Relaxed surfaces of Y3InO (Pm-3m)

Miller indices refer to the conventional cell with roughly a = 4.8 Å. A slab's termination, or an adsorbate's site, needn't be the most stable one. Unless it was free, the lattice is the bulk crystal's, which may come from another functional.

A (311) slab (8 In, 8 O and 24 Y atoms), relaxed in r2SCAN with the first 14 atoms held:
40
Lattice="6.7478 0 0 3.3739 11.19 0 0 0 26.8091" pbc="T T F"
Y 1.687 4.578 11.966
Y 5.061 4.578 11.966
Y 3.374 10.173 11.966
In 6.748 10.173 11.966
O 3.374 3.052 12.685
Y 1.687 1.526 13.405
Y 5.061 1.526 13.405
In 3.374 7.121 13.405
Y 6.748 7.121 13.405
O 0 0 14.124
Y 3.374 4.069 14.843
In 6.748 4.069 14.843
Y 5.061 9.664 14.843
Y 8.435 9.664 14.843
Y 3.374 7.968 7.653
In 6.748 8.131 7.88
O 3.374 0.761 8.718
Y 5.042 10.683 8.907
Y 8.454 10.683 8.907
Y 6.748 5.054 9.055
In 3.374 5.222 9.304
O 3.374 9.147 9.779
Y 3.374 2.153 10.321
Y 5.076 7.641 10.544
Y 8.419 7.641 10.544
In 6.748 2.021 10.597
O 6.748 6.07 11.221
O 6.748 8.155 15.617
Y 6.748 1.05 16.236
In 3.374 1.03 16.343
Y 5.032 6.607 16.338
Y 8.464 6.607 16.338
O 3.374 5.061 17.012
Y 1.69 3.585 17.729
Y 5.058 3.585 17.729
In 3.374 9.255 17.685
Y 6.748 9.043 17.85
O 6.748 2.12 18.386
Y 1.646 0.535 19.125
Y 5.101 0.535 19.125

A (221) slab (14 In, 14 O and 42 Y atoms), relaxed in r2SCAN:
70
Lattice="6.7478 0 0 0 20.2434 0 0 0 26.4333" pbc="T T F"
Y 0 19.438 7.526
In 3.374 19.115 7.807
Y 1.719 16.386 8.252
Y 5.029 16.386 8.252
O 0 1.102 8.633
Y 1.631 6.283 8.554
Y 5.117 6.283 8.554
O 3.374 11.346 8.791
Y 3.374 13.48 9.025
Y 0 3.388 9.068
In 0 13.53 9.208
In 3.374 3.557 9.341
Y 1.683 10.537 9.8
Y 5.065 10.537 9.8
Y 1.728 0.667 10.021
Y 5.02 0.667 10.021
O 3.374 15.778 9.972
O 0 5.589 10.157
In 0 18.014 10.736
Y 3.374 18.027 10.798
In 3.374 7.821 10.916
Y 0 7.825 11.039
O 0 10.123 11.493
Y 1.687 15.187 11.513
Y 5.061 15.187 11.513
O 3.374 0.031 11.632
Y 1.676 5.021 11.715
Y 5.072 5.021 11.715
Y 0 12.347 12.256
In 3.374 12.359 12.303
Y 3.374 2.247 12.508
In 0 2.255 12.457
O 0 14.601 13.108
Y 1.687 9.559 13.217
Y 5.061 9.559 13.217
Y 1.687 19.681 13.217
Y 5.061 19.681 13.217
O 3.374 4.518 13.326
Y 0 16.872 13.926
In 3.374 16.864 13.976
In 0 6.76 14.13
Y 3.374 6.772 14.178
Y 1.698 14.098 14.719
Y 5.05 14.098 14.719
O 0 19.088 14.802
Y 1.687 3.932 14.921
Y 5.061 3.932 14.921
O 3.374 8.995 14.941
Y 3.374 11.294 15.394
In 0 11.298 15.517
Y 0 1.091 15.635
In 3.374 1.104 15.697
O 3.374 13.53 16.277
Y 1.646 18.451 16.413
Y 5.102 18.451 16.413
O 0 3.341 16.461
Y 1.691 8.581 16.633
Y 5.057 8.581 16.633
In 0 15.562 17.092
In 3.374 5.589 17.225
Y 0 5.639 17.408
Y 3.374 15.731 17.366
O 0 7.773 17.643
O 3.374 18.017 17.8
Y 1.743 12.835 17.879
Y 5.004 12.835 17.879
Y 1.655 2.733 18.182
Y 5.093 2.733 18.182
In 0 0.004 18.626
Y 3.374 19.924 18.907

A (221) slab (7 In, 7 O and 21 Y atoms), relaxed in r2SCAN with the first 15 atoms held:
35
Lattice="6.7478 0 0 3.3739 10.1217 0 0 0 25.6381" pbc="T T F"
Y 1.687 0.562 10.831
Y 5.061 0.562 10.831
O 6.748 5.623 10.831
In 3.374 7.872 11.626
Y 6.748 7.872 11.626
O 3.374 0 12.421
Y 1.687 5.061 12.421
Y 5.061 5.061 12.421
Y 3.374 2.249 13.217
In 6.748 2.249 13.217
O 3.374 4.499 14.012
Y 5.061 9.559 14.012
Y 8.435 9.559 14.012
Y 3.374 6.748 14.807
In 6.748 6.748 14.807
Y 1.633 1.83 7.67
Y 5.115 1.83 7.67
O 3.374 6.91 8.054
Y 3.374 9.045 8.259
In 6.748 9.135 8.482
Y 5.065 6.134 9.09
Y 8.431 6.134 9.09
O 6.748 1.135 9.287
In 3.374 3.361 10.039
Y 6.748 3.365 10.162
Y 1.728 3.883 15.641
Y 5.02 3.883 15.641
O 3.374 9.019 15.59
In 3.374 1.048 16.317
Y 6.748 1.166 16.576
O 6.748 3.462 17.026
Y 5.033 8.414 17.305
Y 8.463 8.414 17.305
In 3.374 5.7 17.818
Y 6.748 5.379 18.123

A (111) slab (12 In, 12 O and 36 Y atoms), relaxed in r2SCAN:
60
Lattice="6.7478 0 0 0 11.6875 0 0 0 31.8287" pbc="T T F"
O 0 11.68 8.058
Y 1.696 0.984 8.884
Y 5.052 0.984 8.884
Y 3.374 3.861 8.884
Y 1.65 6.83 8.899
Y 5.098 6.83 8.899
Y 0 9.722 8.9
In 0 3.915 9.099
In 3.374 9.717 9.12
O 3.374 1.96 10.398
O 0 7.782 10.432
In 3.374 5.841 11.703
In 0 0.002 11.77
Y 3.374 0 11.762
Y 1.685 2.923 11.766
Y 5.063 2.923 11.766
Y 0 5.843 11.779
Y 1.687 8.764 11.775
Y 5.061 8.764 11.775
O 0 3.893 13.163
O 3.374 9.743 13.164
Y 0 1.949 14.54
In 3.374 1.949 14.535
Y 1.687 4.87 14.535
Y 5.061 4.87 14.535
In 0 7.791 14.544
Y 3.374 7.79 14.536
Y 1.688 10.713 14.541
Y 5.06 10.713 14.541
O 0 0.001 15.916
O 3.374 5.843 15.912
Y 1.687 0.974 17.293
Y 5.061 0.974 17.293
In 0 3.895 17.294
Y 3.374 3.895 17.289
Y 1.686 6.818 17.287
Y 5.062 6.818 17.287
Y 0 9.741 17.293
In 3.374 9.74 17.285
O 3.374 1.951 18.665
O 0 7.789 18.665
In 0 0.003 20.126
Y 3.374 0.001 20.05
Y 1.689 2.921 20.063
Y 5.059 2.921 20.063
Y 0 5.844 20.066
In 3.374 5.841 20.059
Y 1.687 8.767 20.053
Y 5.061 8.767 20.053
O 0 3.883 21.43
O 3.374 9.749 21.397
In 3.374 1.928 22.729
In 0 7.814 22.709
Y 0 1.983 22.945
Y 1.678 4.86 22.945
Y 5.07 4.86 22.945
Y 3.374 7.81 22.929
Y 1.724 10.702 22.93
Y 5.024 10.702 22.93
O 3.374 5.851 23.771

A (211) slab (6 In, 6 O and 18 Y atoms), relaxed in r2SCAN with the first 10 atoms held:
30
Lattice="6.7478 0 0 0 8.2643 0 0 0 26.0136" pbc="T T F"
Y 1.687 2.755 11.546
Y 5.061 2.755 11.546
O 0 1.377 12.52
In 0 5.51 12.52
Y 3.374 5.51 12.52
Y 1.687 0 13.494
Y 5.061 0 13.494
Y 0 2.755 14.468
In 3.374 2.755 14.468
O 3.374 6.887 14.468
Y 1.626 0.034 7.628
Y 5.122 0.034 7.628
Y 3.374 2.846 8.507
In 0 2.7 8.667
O 0 6.918 8.697
Y 1.658 5.509 9.57
Y 5.09 5.509 9.57
In 3.374 0.019 10.496
O 3.374 4.109 10.542
Y 0 8.259 10.611
Y 1.687 5.489 15.427
Y 5.061 5.489 15.427
In 0 8.26 16.323
O 0 4.158 16.461
Y 3.374 8.191 16.589
Y 1.664 2.755 17.564
Y 5.084 2.755 17.564
O 3.374 1.546 17.964
In 3.374 5.373 18.143
Y 0 5.648 18.351

A (211) slab (12 In, 12 O and 36 Y atoms), relaxed in r2SCAN:
60
Lattice="6.7478 0 0 0 16.5287 0 0 0 26.9875" pbc="T T F"
Y 1.615 0.044 7.618
Y 5.133 0.044 7.618
Y 3.374 2.826 8.498
In 0 2.678 8.689
Y 3.374 10.889 8.655
O 0 15.205 8.743
In 0 11.196 8.817
O 0 6.733 8.989
Y 1.692 5.538 9.463
Y 5.056 5.538 9.463
Y 1.685 13.754 9.511
Y 5.063 13.754 9.511
Y 0 8.389 10.332
In 3.374 0.033 10.508
O 3.374 4.124 10.54
O 3.374 12.365 10.495
In 3.374 8.265 10.63
Y 0 16.515 10.645
Y 1.687 2.757 11.537
Y 5.061 2.757 11.537
Y 1.693 11.047 11.569
Y 5.055 11.047 11.569
In 0 5.488 12.506
Y 3.374 5.522 12.478
O 0 9.631 12.493
In 0 13.778 12.522
Y 3.374 13.796 12.475
O 0 1.378 12.551
Y 1.667 8.237 13.435
Y 5.081 8.237 13.435
Y 1.707 0.027 13.552
Y 5.041 0.027 13.552
O 3.374 6.886 14.436
Y 0 2.742 14.509
In 3.374 2.776 14.481
Y 0 10.997 14.513
In 3.374 11.015 14.466
O 3.374 15.162 14.494
Y 1.681 13.746 15.419
Y 5.067 13.746 15.419
Y 1.687 5.508 15.451
Y 5.061 5.508 15.451
Y 3.374 8.278 16.342
In 0 -0.001 16.358
O 0 4.141 16.447
In 0 8.231 16.48
O 0 12.428 16.493
Y 3.374 16.404 16.655
Y 1.682 2.727 17.524
Y 5.066 2.727 17.524
Y 1.689 11.039 17.476
Y 5.059 11.039 17.476
O 3.374 1.532 17.999
O 3.374 9.588 18.245
In 3.374 13.597 18.171
In 3.374 5.587 18.299
Y 0 13.904 18.333
Y 0 5.438 18.489
Y 1.759 8.221 19.369
Y 4.989 8.221 19.369

A (311) slab (8 In, 8 O and 24 Y atoms), relaxed in r2SCAN with the first 15 atoms held:
40
Lattice="6.7478 0 0 3.3739 11.19 0 0 0 27.5284" pbc="T T F"
Y 1.687 4.578 11.966
Y 5.061 4.578 11.966
Y 3.374 10.173 11.966
In 6.748 10.173 11.966
O 3.374 3.052 12.685
Y 1.687 1.526 13.405
Y 5.061 1.526 13.405
In 3.374 7.121 13.405
Y 6.748 7.121 13.405
O 0 0 14.124
Y 3.374 4.069 14.843
In 6.748 4.069 14.843
Y 5.061 9.664 14.843
Y 8.435 9.664 14.843
O 6.748 8.138 15.563
Y 3.374 7.978 7.693
In 6.748 8.179 7.886
Y 5.022 10.668 8.929
Y 8.473 10.668 8.929
Y 6.748 5.047 9.05
In 3.374 5.198 9.283
O 3.374 9.15 9.827
Y 3.374 2.171 10.383
Y 5.076 7.637 10.546
Y 8.42 7.637 10.546
In 6.748 2.02 10.561
O 6.748 6.065 11.214
Y 6.748 1.049 16.235
In 3.374 1.059 16.293
Y 5.029 6.6 16.322
Y 8.467 6.6 16.322
O 3.374 5.058 17.009
In 3.374 9.251 17.649
Y 1.686 3.58 17.724
Y 5.061 3.58 17.724
Y 6.748 9.067 17.85
O 6.748 2.086 18.43
Y 1.672 0.54 19.135
Y 5.075 0.54 19.135
O 6.748 10.479 19.471

A (311) slab (16 In, 16 O and 48 Y atoms), relaxed in r2SCAN:
80
Lattice="11.6875 0 0 -3.8958 12.9211 0 0 0 26.8091" pbc="T T F"
O 5.526 12.239 8.02
Y 7.779 0.631 8.319
Y 6.935 3.805 8.307
Y 5.932 7.124 8.314
Y 4.881 10.239 8.327
Y 0.821 3.787 8.379
Y -1.122 10.218 8.388
In 2.064 0.62 8.574
In 0.091 7.078 8.573
O 5.897 1.816 9.156
O 3.969 8.207 9.158
Y 6.951 12.669 9.602
Y 3.9 2.944 9.679
Y 2.925 6.167 9.686
Y 8.921 6.214 9.703
Y 1.939 9.382 9.716
Y 0.962 12.632 9.709
In 9.705 2.933 9.876
In 7.755 9.38 9.878
O 1.928 4.108 10.43
O -0.027 10.561 10.425
In 5.878 5.297 11.16
In 3.889 11.744 11.232
Y 0.993 2.067 11.267
Y 6.833 2.056 11.27
Y 0.02 5.285 11.289
Y -0.965 8.53 11.295
Y 4.88 8.523 11.275
Y -1.931 11.742 11.272
O 7.778 12.918 11.927
O 9.723 6.455 11.984
Y 2.941 4.41 12.631
Y 0.984 10.869 12.642
In 3.907 1.177 12.66
Y 9.74 1.153 12.65
Y 8.748 4.414 12.668
In 1.956 7.638 12.666
Y 7.781 7.617 12.671
Y 6.805 10.883 12.652
O 7.796 2.338 13.403
O 5.839 8.821 13.407
In -0.008 3.521 14.143
Y 5.855 3.542 14.139
Y 4.887 6.745 14.141
In -1.959 9.982 14.15
Y 0.964 0.29 14.167
Y 6.831 0.276 14.157
Y -0.993 6.749 14.179
Y 3.895 10.006 14.159
O 3.912 4.705 14.825
O 1.962 11.162 14.882
Y 2.913 2.629 15.514
Y 8.756 2.636 15.534
Y 1.928 5.874 15.52
Y 0.955 9.092 15.543
Y 6.802 9.103 15.539
Y -0.017 12.338 15.537
In 7.757 5.862 15.649
In 5.851 12.336 15.577
O 1.975 0.598 16.385
O 0.02 7.051 16.379
In 5.881 1.779 16.931
In 3.931 8.226 16.933
Y 0.009 1.778 17.093
Y 4.715 4.945 17.106
Y -0.977 4.992 17.124
Y -1.952 8.215 17.13
Y -2.91 11.448 17.1
Y 2.789 11.412 17.208
O 9.667 2.952 17.651
O 7.738 9.343 17.653
In 1.857 4.081 18.236
In -0.116 10.539 18.235
Y 3.07 0.941 18.421
Y 1.127 7.372 18.43
Y 8.755 0.92 18.482
Y 7.704 4.035 18.495
Y 6.7 7.354 18.502
Y 5.856 10.528 18.49
O 4.213 11.841 18.789

A (310) slab (14 In, 14 O and 42 Y atoms), relaxed in r2SCAN:
70
Lattice="9.5428 0 0 0 15.0886 0 0 0 25.862" pbc="T T F"
Y 0.011 7.467 7.677
O 2.083 7.271 7.949
In 0.012 14.972 7.905
Y 2.637 5.227 8.291
Y 6.856 5.246 8.345
Y 2.308 12.698 8.419
Y 7.264 12.681 8.418
Y 9.537 3.07 8.896
O 7.226 3.055 9.146
Y 4.82 2.924 9.208
O 2.395 3.076 9.169
In 0.006 10.517 9.264
In 4.787 10.755 9.339
Y 2.583 8.426 9.721
Y 2.304 0.769 9.792
Y 7.268 0.765 9.815
Y 7.013 8.451 9.789
In 9.491 6.019 10.623
O 2.406 13.579 10.61
O 7.157 13.567 10.606
Y 4.783 13.657 10.623
In 4.775 5.987 10.723
Y 0.011 13.532 10.727
Y 2.347 3.804 11.408
Y 7.192 3.808 11.423
Y 2.431 11.334 11.472
Y 7.138 11.327 11.485
In 0.009 1.489 12.127
In 4.789 1.55 12.135
Y 0.015 9.015 12.093
O 2.396 9.029 12.105
Y 4.783 9.025 12.219
O 7.178 9.018 12.168
Y 2.389 6.794 12.904
Y 2.399 14.338 12.929
Y 7.17 14.33 12.933
Y 7.16 6.785 12.958
Y 0.012 4.555 13.643
O 2.406 4.562 13.694
In 0.017 12.029 13.727
In 4.781 12.091 13.735
Y 4.787 4.565 13.769
O 7.168 4.551 13.757
Y 7.202 2.246 14.39
Y 2.366 2.253 14.377
Y 2.421 9.771 14.439
Y 7.118 9.776 14.454
Y 4.783 0.047 15.134
In 0.003 7.592 15.139
In 4.719 7.561 15.239
Y 0.011 15.011 15.239
O 2.386 0.013 15.256
O 7.177 0.001 15.252
Y 2.497 12.815 16.047
Y 2.242 5.128 16.073
Y 7.355 5.154 16.141
Y 7.075 12.811 16.07
In 0.016 2.824 16.523
In 4.777 3.063 16.598
O 2.454 10.524 16.716
O 7.166 10.504 16.693
Y 0.049 10.656 16.654
Y 4.766 10.51 16.966
Y 2.493 0.899 17.444
Y 7.079 0.881 17.443
Y 2.085 8.334 17.517
Y 7.408 8.353 17.571
O 6.855 6.308 17.913
In 4.784 13.696 17.957
Y 4.782 6.113 18.185

A (110) slab (5 In, 5 O and 15 Y atoms), relaxed in r2SCAN with the first 10 atoms held:
25
Lattice="4.7714 0 0 0 6.7478 0 0 0 30.4826" pbc="T T F"
In 0 0 12.711
Y 0 3.374 12.711
O 2.386 3.374 12.711
Y 2.386 1.687 14.398
Y 2.386 5.061 14.398
Y 0 0 16.085
O 2.386 0 16.085
In 0 3.374 16.085
Y 2.386 1.687 17.772
Y 2.386 5.061 17.772
Y 2.386 1.634 7.583
Y 2.386 5.114 7.583
O 2.386 0 9.335
In 0 3.374 9.26
Y 0 0 9.377
Y 2.386 1.691 11.011
Y 2.386 5.056 11.011
Y 0 3.374 19.444
O 2.386 3.374 19.447
In 0 0 19.473
Y 2.386 1.721 21.255
Y 2.386 5.027 21.255
O 2.386 0 22.672
In 0 3.374 22.663
Y 0 0 23.03

A (310) slab (7 In, 7 O and 21 Y atoms), relaxed in r2SCAN with the first 15 atoms held:
35
Lattice="4.7714 0 0 0 15.0886 0 0 0 26.6164" pbc="T T F"
In 0 1.509 11.422
Y 0 9.053 11.422
O 2.386 9.053 11.422
Y 2.386 6.79 12.177
Y 2.386 14.334 12.177
Y 0 4.527 12.931
O 2.386 4.527 12.931
In 0 12.071 12.931
Y 2.386 2.263 13.685
Y 2.386 9.808 13.685
Y 0 0 14.44
O 2.386 0 14.44
In 0 7.544 14.44
Y 2.386 5.281 15.194
Y 2.386 12.825 15.194
Y 2.386 12.622 7.745
In 0 10.619 8.614
Y 2.386 0.691 9.006
Y 2.386 8.297 9.136
Y 0 13.582 9.919
O 2.386 13.576 9.906
In 0 6.132 10.087
Y 2.386 3.906 10.561
Y 2.386 11.317 10.738
O 2.386 10.527 15.921
In 0 3.081 15.989
Y 0 10.636 16.158
Y 2.386 0.712 16.733
Y 2.386 8.305 16.72
In 0 13.725 17.299
Y 0 6.108 17.455
O 2.386 6.081 17.498
Y 2.386 3.862 18.255
O 2.386 1.7 18.794
Y 0 1.434 18.936
